Relaxed surfaces of TaTe4 (P4/ncc)

Miller indices refer to the conventional cell with roughly a = 9.3 Å, c = 20.9 Å. A slab's termination, or an adsorbate's site, needn't be the most stable one. Unless it was free, the lattice is the bulk crystal's, which may come from another functional.

A (100) slab (12 Ta and 48 Te atoms), relaxed in RPBE with the first 36 atoms held:
60
Lattice="9.5046 0 0 0 21.1726 0 0 0 24.1716" pbc="T T F"
Te 6.603 0.02 6.179
Te 7.566 3.52 6.158
Te 7.654 10.607 6.179
Te 6.691 14.106 6.158
Te 6.425 7.067 6.496
Te 7.832 17.653 6.496
Te 9.064 7.048 7.095
Te 5.193 17.635 7.095
Te 9.153 0.103 7.188
Te 5.104 10.69 7.188
Te 5.058 3.453 7.275
Te 9.198 14.039 7.275
Ta 7.13 1.777 8.467
Ta 7.155 5.023 8.527
Ta 7.151 9.102 8.528
Ta 7.127 12.363 8.467
Ta 7.102 15.609 8.527
Ta 7.106 19.689 8.528
Te 4.907 0.068 9.337
Te 9.388 3.476 9.27
Te 9.35 10.655 9.337
Te 4.869 14.062 9.27
Te 5.134 7.065 9.377
Te 9.123 17.651 9.377
Te 8.046 7.065 10.454
Te 6.211 17.651 10.454
Te 8.006 0.068 10.681
Te 6.318 3.476 10.719
Te 6.251 10.655 10.681
Te 7.939 14.062 10.719
Te 1.566 7.11 10.952
Te 3.253 10.518 10.991
Te 3.186 17.697 10.952
Te 1.499 21.104 10.991
Te 3.294 3.521 11.217
Te 1.459 14.107 11.217
Te 0.394 3.517 12.29
Te 4.359 14.103 12.29
Te 4.624 7.12 12.442
Te 0.152 10.524 12.409
Te 0.128 17.707 12.442
Te 4.6 21.11 12.409
Ta 2.395 1.483 13.159
Ta 2.398 5.567 13.153
Ta 2.372 8.811 13.226
Ta 2.357 12.069 13.159
Ta 2.354 16.153 13.153
Ta 2.38 19.398 13.226
Te 0.3 7.126 14.406
Te 4.453 17.713 14.406
Te 4.405 10.482 14.496
Te 0.347 21.069 14.496
Te 4.3 3.545 14.587
Te 0.453 14.132 14.587
Te 1.662 3.523 15.184
Te 3.09 14.11 15.184
Te 2.803 7.062 15.531
Te 1.859 10.57 15.516
Te 1.949 17.648 15.531
Te 2.893 21.157 15.516

A (100) slab with H added as an adsorbate (1 H, 12 Ta and 48 Te atoms), relaxed in RPBE with the first 36 atoms held:
61
Lattice="9.5046 0 0 0 21.1726 0 0 0 24.1716" pbc="T T F"
Te 6.603 0.02 6.179
Te 7.566 3.52 6.158
Te 7.654 10.607 6.179
Te 6.691 14.106 6.158
Te 6.425 7.067 6.496
Te 7.832 17.653 6.496
Te 9.064 7.048 7.095
Te 5.193 17.635 7.095
Te 9.153 0.103 7.188
Te 5.104 10.69 7.188
Te 5.058 3.453 7.275
Te 9.198 14.039 7.275
Ta 7.13 1.777 8.467
Ta 7.155 5.023 8.527
Ta 7.151 9.102 8.528
Ta 7.127 12.363 8.467
Ta 7.102 15.609 8.527
Ta 7.106 19.689 8.528
Te 4.907 0.068 9.337
Te 9.388 3.476 9.27
Te 9.35 10.655 9.337
Te 4.869 14.062 9.27
Te 5.134 7.065 9.377
Te 9.123 17.651 9.377
Te 8.046 7.065 10.454
Te 6.211 17.651 10.454
Te 8.006 0.068 10.681
Te 6.318 3.476 10.719
Te 6.251 10.655 10.681
Te 7.939 14.062 10.719
Te 1.566 7.11 10.952
Te 3.253 10.518 10.991
Te 3.186 17.697 10.952
Te 1.499 21.104 10.991
Te 3.294 3.521 11.217
Te 1.459 14.107 11.217
Te 0.388 3.509 12.312
Te 4.34 14.098 12.299
Te 4.597 7.119 12.449
Te 0.132 10.528 12.392
Te 0.144 17.714 12.445
Te 4.714 21.12 12.498
Ta 2.424 1.473 13.185
Ta 2.372 5.552 13.168
Ta 2.341 8.805 13.224
Ta 2.34 12.069 13.159
Ta 2.332 16.154 13.174
Ta 2.445 19.416 13.212
Te 0.211 21.072 14.206
Te 0.251 7.116 14.369
Te 4.455 17.631 14.364
Te 4.255 3.633 14.548
Te 4.367 10.467 14.508
Te 0.431 14.138 14.567
Te 1.651 3.406 15.242
Te 3.055 14.104 15.205
Te 3.698 21.137 15.207
Te 2.725 7.054 15.548
Te 1.817 10.569 15.511
Te 1.984 17.765 15.552
H 0.526 21.128 15.876

A (100) slab with H added as an adsorbate (1 H, 12 Ta and 48 Te atoms), relaxed in RPBE with the first 36 atoms held:
61
Lattice="9.5046 0 0 0 21.1726 0 0 0 24.1716" pbc="T T F"
Te 6.603 0.02 6.179
Te 7.566 3.52 6.158
Te 7.654 10.607 6.179
Te 6.691 14.106 6.158
Te 6.425 7.067 6.496
Te 7.832 17.653 6.496
Te 9.064 7.048 7.095
Te 5.193 17.635 7.095
Te 9.153 0.103 7.188
Te 5.104 10.69 7.188
Te 5.058 3.453 7.275
Te 9.198 14.039 7.275
Ta 7.13 1.777 8.467
Ta 7.155 5.023 8.527
Ta 7.151 9.102 8.528
Ta 7.127 12.363 8.467
Ta 7.102 15.609 8.527
Ta 7.106 19.689 8.528
Te 4.907 0.068 9.337
Te 9.388 3.476 9.27
Te 9.35 10.655 9.337
Te 4.869 14.062 9.27
Te 5.134 7.065 9.377
Te 9.123 17.651 9.377
Te 8.046 7.065 10.454
Te 6.211 17.651 10.454
Te 8.006 0.068 10.681
Te 6.318 3.476 10.719
Te 6.251 10.655 10.681
Te 7.939 14.062 10.719
Te 1.566 7.11 10.952
Te 3.253 10.518 10.991
Te 3.186 17.697 10.952
Te 1.499 21.104 10.991
Te 3.294 3.521 11.217
Te 1.459 14.107 11.217
Te 0.387 3.5 12.319
Te 4.343 14.096 12.294
Te 4.6 7.122 12.448
Te 0.133 10.531 12.392
Te 0.153 17.73 12.465
Te 4.701 21.128 12.477
Ta 2.413 1.472 13.19
Ta 2.376 5.556 13.166
Ta 2.343 8.808 13.222
Ta 2.344 12.07 13.158
Ta 2.342 16.156 13.174
Ta 2.452 19.41 13.217
H 8.602 21.016 13.33
Te 4.491 17.629 14.331
Te 0.256 7.12 14.371
Te 4.266 3.632 14.539
Te 4.371 10.466 14.506
Te 0.356 21.054 14.47
Te 0.447 14.145 14.575
Te 1.663 3.436 15.24
Te 3.073 14.102 15.201
Te 3.692 21.14 15.229
Te 2.732 7.059 15.546
Te 1.82 10.571 15.509
Te 2.042 17.739 15.563

A (100) slab (12 Ta and 48 Te atoms), relaxed in RPBE with the first 36 atoms held:
60
Lattice="9.5046 0 0 0 21.1726 0 0 0 24.1716" pbc="T T F"
Te 6.603 0.02 6.179
Te 7.566 3.52 6.158
Te 7.654 10.607 6.179
Te 6.691 14.106 6.158
Te 6.425 7.067 6.496
Te 7.832 17.653 6.496
Te 9.064 7.048 7.095
Te 5.193 17.635 7.095
Te 9.153 0.103 7.188
Te 5.104 10.69 7.188
Te 5.058 3.453 7.275
Te 9.198 14.039 7.275
Ta 7.13 1.777 8.467
Ta 7.155 5.023 8.527
Ta 7.151 9.102 8.528
Ta 7.127 12.363 8.467
Ta 7.102 15.609 8.527
Ta 7.106 19.689 8.528
Te 4.907 0.068 9.337
Te 9.388 3.476 9.27
Te 9.35 10.655 9.337
Te 4.869 14.062 9.27
Te 5.134 7.065 9.377
Te 9.123 17.651 9.377
Te 8.046 7.065 10.454
Te 6.211 17.651 10.454
Te 8.006 0.068 10.681
Te 6.318 3.476 10.719
Te 6.251 10.655 10.681
Te 7.939 14.062 10.719
Te 1.566 7.11 10.952
Te 3.253 10.518 10.991
Te 3.186 17.697 10.952
Te 1.499 21.104 10.991
Te 3.294 3.521 11.217
Te 1.459 14.107 11.217
Te 0.373 3.496 12.305
Te 4.328 14.104 12.303
Te 0.127 10.527 12.384
Te 0.129 17.752 12.429
Te 4.587 7.108 12.453
Te 4.72 21.127 12.52
Ta 2.388 1.437 13.23
Ta 2.346 5.544 13.171
Ta 2.335 8.808 13.22
Ta 2.331 12.068 13.157
Ta 2.309 16.161 13.172
Ta 2.448 19.418 13.208
Te 0.277 21.073 14.202
Te 0.235 7.13 14.36
Te 4.425 17.621 14.379
Te 4.358 10.471 14.509
Te 4.164 3.612 14.577
Te 0.41 14.139 14.551
Te 1.546 3.443 15.24
Te 3.029 14.108 15.204
Te 3.742 21.11 15.218
Te 2.709 7.058 15.541
Te 1.808 10.57 15.509
Te 1.941 17.772 15.548
